Relaxed structures: Cd0.3125Mg0.6875S/In0.0625Al0.4375Ga0.5As on Ge(110)

Each layer is strained to the substrate's lattice, and an alloy is one quasirandom cell.

Bulk In0.0625Al0.4375Ga0.5As, strained in its (110) plane (7 Al, 16 As, 8 Ga and 1 In atoms), relaxed in r2SCAN+rVV10:
32
Lattice="7.9903 0 0 0 11.3 0 0 0 8.0686" pbc="T T T"
In 0 0.006 1.011
Al 3.997 -0.001 1.005
As 1.998 4.234 1.01
As 5.99 4.232 1.007
Al 3.996 5.653 1.008
Ga 7.987 5.653 1.008
As 2.092 9.797 1.008
As 5.903 9.798 1.009
As 3.994 1.406 3.023
Al 5.975 2.848 3.038
Al 2.014 2.854 3.041
As 3.993 7.037 3.037
As 0.001 7.056 3.027
Ga 5.983 8.449 3.045
Al 2.009 8.456 3.043
As 0 1.495 3.126
Al 3.994 0.007 5.045
Ga 7.986 0.001 5.048
As 2.011 4.258 5.043
As 5.978 4.257 5.038
Ga 3.996 5.662 5.045
Ga 7.988 5.656 5.044
As 1.997 9.885 5.043
As 5.99 9.883 5.043
As 0.004 1.494 6.968
Al 2.017 2.859 7.046
Ga 5.98 2.855 7.04
As 3.995 7.038 7.05
Ga 2.007 8.454 7.04
Ga 5.983 8.452 7.041
As 3.996 1.41 7.061
As -0.001 7.055 7.059

A superlattice of the two layers (14 Al, 32 As, 10 Cd, 16 Ga, 2 In, 22 Mg and 32 S atoms), relaxed in r2SCAN:
128
Lattice="7.9903 0 0 0 11.3 0 0 0 32.4957" pbc="T T T"
S 2 4.11 0.999
S 5.989 4.087 1.006
Mg 4.015 5.539 1.026
Mg 7.968 5.54 1.038
S 1.999 9.731 0.957
S 5.986 9.671 1.017
Cd 4.017 11.298 0.965
Cd 7.963 11.275 0.966
Cd 2.007 8.279 3.034
Mg 5.985 8.289 3.039
S 7.985 1.363 3.104
Mg 2.012 2.693 3.056
Mg 5.975 2.712 3.078
S 4.065 6.81 3.089
S 7.922 6.829 3.098
S 3.996 1.303 3.171
S 1.998 4.159 5.008
S 5.989 4.086 5.109
Mg 4.014 5.503 5.134
Mg 7.967 5.502 5.136
S 5.922 9.628 5.083
Mg 4.007 11.138 5.118
Cd 7.964 11.13 5.107
S 2.054 9.69 5.15
S 4.06 1.25 7.105
S 7.928 1.316 7.149
Cd 2.017 2.746 7.117
Mg 5.975 2.734 7.139
Mg 1.999 8.262 7.127
Mg 5.983 8.274 7.124
S 3.993 6.856 7.164
S 7.984 6.866 7.165
S 2.001 9.652 9.123
S 2.002 4.132 9.247
S 5.982 4.069 9.184
Mg 4.01 5.501 9.2
Mg 7.969 5.496 9.206
S 5.988 9.587 9.182
Cd 4.015 11.177 9.235
Cd 7.969 11.156 9.2
S 7.986 1.352 11.236
Mg 2.01 2.711 11.232
Mg 5.976 2.722 11.227
Cd 2.002 8.266 11.233
Mg 5.99 8.282 11.226
S 3.996 1.293 11.348
S 4.068 6.811 11.256
S 7.919 6.815 11.27
S 2.003 4.145 13.195
S 5.921 9.649 13.238
S 5.982 4.08 13.259
Mg 4.008 5.483 13.292
Mg 7.974 5.48 13.316
S 2.055 9.701 13.319
Mg 4.003 11.145 13.327
Cd 7.968 11.14 13.27
S 7.952 1.383 15.268
Mg 5.975 2.771 15.307
S 3.997 6.876 15.347
S 7.988 6.906 15.345
Mg 1.999 8.322 15.323
Mg 5.99 8.33 15.292
S 4.046 1.244 15.372
Cd 2.027 2.862 15.401
As 2.11 9.899 17.335
As 5.887 9.877 17.332
In 7.985 0.046 17.431
Al 4.007 0.077 17.375
As 5.982 4.342 17.358
Ga 7.964 5.735 17.447
Al 4.026 5.773 17.395
As 2.015 4.417 17.451
As 4.001 1.559 19.347
Al 2.024 3.007 19.434
Al 5.969 3.023 19.405
As 0.003 7.243 19.383
As 3.998 7.213 19.384
Al 2.019 8.645 19.402
Ga 5.979 8.637 19.417
As 7.988 1.66 19.456
Ga -0.001 0.17 21.398
Al 3.996 0.175 21.386
As 2.012 4.412 21.43
As 5.981 4.414 21.413
Ga 0 5.813 21.39
Ga 3.997 5.819 21.389
As 2 10.051 21.414
As 5.992 10.054 21.421
As 0.007 1.66 23.327
As 3.997 1.575 23.407
Al 2.019 3.024 23.433
Ga 5.982 3.02 23.418
As 0.002 7.217 23.409
As 3.997 7.198 23.401
Ga 2.01 8.619 23.409
Ga 5.984 8.618 23.415
In 0.002 0.171 25.441
Al 3.999 0.164 25.417
Al 3.997 5.817 25.434
Ga 7.989 5.815 25.428
As 2.097 9.963 25.448
As 2.001 4.397 25.465
As 5.991 4.396 25.454
As 5.902 9.963 25.454
As 3.996 1.569 27.431
As 0.003 7.224 27.44
Al 2.018 3.018 27.5
Al 5.975 3.014 27.487
As 3.994 7.193 27.466
Al 2.013 8.619 27.481
Ga 5.98 8.613 27.493
As 0.002 1.66 27.56
Al 3.993 0.171 29.445
Ga 0 0.168 29.483
As 2.004 4.422 29.51
As 5.986 4.432 29.492
Ga 0.003 5.841 29.461
Ga 3.992 5.842 29.495
As 1.999 10.047 29.488
As 5.991 10.051 29.501
As 3.984 1.581 31.426
Ga 5.996 2.926 31.416
Ga 1.993 8.532 31.42
Ga 5.996 8.528 31.431
As 0.012 1.577 31.459
Al 1.997 2.971 31.48
As 0.001 7.149 31.509
As 3.994 7.165 31.521
